Relaxed structures: P42/mnm CrO2(100) on Im-3m Ta(110)

4 cells of CrO2(100) on 7 of Ta(110), with [01-1] along [1-13]; the film is strained by +3.8% and +0.8% in the plane and −2.5% along its normal. The learned potential PET-MAD placed the film on the substrate, for up to three pairs of terminations. DFT then relaxed up to 6 Å on each side of the interface, with the rest of the substrate held and the rest of the film rigid, and the same atoms of each slab alone.

The interface (24 Cr, 48 O and 35 Ta atoms), relaxed in r2SCAN+rVV10:
107
Lattice="0.9509 5.3791 0 -9.509 2.6896 0 0 0 38.4" pbc="T T F"
Ta -6.656 2.687 7.558
Ta -3.803 2.687 7.558
Ta -0.95 2.687 7.558
Ta -7.607 5.377 7.558
Ta -4.754 5.377 7.558
Ta -1.901 5.377 7.558
Ta -8.557 8.066 7.558
Ta -1.901 1.344 9.764
Ta -8.558 4.034 9.764
Ta -5.705 4.034 9.764
Ta -2.852 4.034 9.764
Ta 0 4.034 9.764
Ta -6.656 6.723 9.764
Ta -3.803 6.723 9.764
Ta 0 0 12.128
Ta -6.656 2.69 12.128
Ta -3.804 2.69 12.128
Ta -0.951 2.69 12.128
Ta -7.607 5.379 12.128
Ta -4.754 5.379 12.128
Ta -1.902 5.379 12.128
Ta -1.893 1.371 14.412
Ta -8.561 4.047 14.45
Ta -2.84 4.007 14.431
Ta -6.664 6.73 14.415
Ta -5.722 4.02 14.476
Ta 0.003 4.064 14.477
Ta -3.825 6.687 14.459
Ta -6.721 2.594 16.708
Ta -3.844 2.576 16.695
Ta -7.612 5.444 16.701
Ta -1.875 5.417 16.657
Ta -1.047 2.8 16.788
Ta -0.027 0.143 16.877
Ta -4.737 5.277 16.869
O -5.379 3.342 18.027
O -8.977 4.702 17.951
O -0.668 4.413 18.102
O -3.173 6.307 18.075
Cr -1.207 5.919 19.418
Cr -8.634 6.544 19.369
Cr -4.26 2.581 19.505
Cr -6.325 4.631 19.512
O -0.409 0.214 19.947
O -2.59 2.2 20.103
O -4.648 4.295 20.12
O -6.944 6.222 20.087
O -7.392 3.484 20.362
O -5.309 1.506 20.483
O -0.077 2.841 20.515
O -2.16 4.845 20.504
Cr -1.646 3.262 21.52
Cr -9.025 3.925 21.459
Cr -3.777 5.299 21.534
Cr -5.948 7.301 21.494
O -1.181 1.582 22.291
O -3.318 3.631 22.315
O -5.461 5.646 22.306
O -7.614 7.663 22.272
O -5.936 2.967 22.682
O -0.699 4.3 22.711
O -8.063 4.972 22.677
O -2.828 6.34 22.706
Cr -4.278 2.591 23.606
Cr -6.422 4.601 23.595
Cr -1.177 5.951 23.603
Cr -8.553 6.613 23.595
O -0.459 0.213 24.424
O -2.599 2.23 24.424
O -4.738 4.247 24.424
O -6.878 6.264 24.424
O -5.214 1.558 24.877
O 0.016 2.902 24.877
O -7.353 3.575 24.877
O -2.123 4.92 24.877
Cr -1.663 3.248 25.724
Cr -9.033 3.92 25.724
Cr -3.803 5.265 25.724
Cr -5.942 7.282 25.724
O -1.204 1.575 26.572
O -3.343 3.592 26.572
O -5.483 5.61 26.572
O -7.622 7.627 26.572
O -5.958 2.92 27.025
O -0.728 4.265 27.025
O -8.098 4.937 27.025
O -2.868 6.282 27.025
Cr -4.278 2.575 27.873
Cr -6.418 4.592 27.873
Cr -1.188 5.937 27.873
Cr -8.557 6.609 27.873
O -0.459 0.213 28.721
O -2.599 2.23 28.721
O -4.738 4.247 28.721
O -6.878 6.264 28.721
O -5.214 1.558 29.173
O 0.016 2.902 29.173
O -7.353 3.575 29.173
O -2.123 4.92 29.173
Cr -1.663 3.248 30.021
Cr -9.033 3.92 30.021
Cr -3.803 5.265 30.021
Cr -5.942 7.282 30.021
O -1.204 1.575 30.869
O -3.343 3.592 30.869
O -5.483 5.61 30.869
O -7.622 7.627 30.869

The strained slab of P42/mnm CrO2(100) alone (24 Cr and 48 O atoms), relaxed in r2SCAN+rVV10:
72
Lattice="0.9509 5.3791 0 -9.509 2.6896 0 0 0 25.6" pbc="T T F"
O -3.273 1.435 6.553
O -5.413 3.452 6.553
O -0.183 4.797 6.553
O -7.552 5.47 6.553
Cr -1.878 0.78 7.5
Cr -4.018 2.797 7.5
Cr -6.157 4.814 7.5
Cr -8.297 6.831 7.5
O -0.079 0.585 8.238
O -2.219 2.603 8.239
O -4.358 4.62 8.239
O -6.497 6.637 8.238
O -4.881 1.861 8.712
O 0.349 3.206 8.713
O -7.021 3.878 8.712
O -1.79 5.223 8.712
Cr -6.578 2.201 9.616
Cr -1.348 3.546 9.616
Cr -8.717 4.218 9.616
Cr -3.487 5.563 9.616
O -0.867 1.898 10.433
O -8.237 2.57 10.434
O -3.007 3.915 10.434
O -5.146 5.932 10.434
O -3.483 1.225 10.871
O -5.623 3.242 10.871
O -0.393 4.587 10.871
O -7.762 5.26 10.871
Cr -1.826 0.856 11.745
Cr -3.965 2.873 11.745
Cr -6.105 4.89 11.745
Cr -8.244 6.907 11.745
O -0.146 0.503 12.574
O -2.286 2.52 12.574
O -4.425 4.537 12.574
O -6.565 6.554 12.574
O -4.901 1.848 13.026
O 0.329 3.192 13.026
O -7.04 3.865 13.026
O -1.81 5.21 13.026
Cr -6.581 2.193 13.874
Cr -1.351 3.537 13.874
Cr -8.72 4.21 13.874
Cr -3.49 5.555 13.874
O -0.891 1.865 14.722
O -8.26 2.538 14.722
O -3.03 3.882 14.722
O -5.17 5.9 14.722
O -3.506 1.193 15.174
O -5.645 3.21 15.174
O -0.415 4.555 15.174
O -7.785 5.227 15.174
Cr -1.826 0.848 16.022
Cr -3.966 2.865 16.022
Cr -6.105 4.882 16.022
Cr -8.245 6.899 16.022
O -0.146 0.503 16.87
O -2.286 2.52 16.87
O -4.425 4.537 16.87
O -6.565 6.554 16.87
O -4.901 1.848 17.322
O 0.329 3.192 17.322
O -7.04 3.865 17.322
O -1.81 5.21 17.322
Cr -6.581 2.193 18.17
Cr -1.351 3.537 18.17
Cr -8.72 4.21 18.17
Cr -3.49 5.555 18.17
O -0.891 1.865 19.018
O -8.26 2.538 19.018
O -3.03 3.882 19.018
O -5.17 5.9 19.018
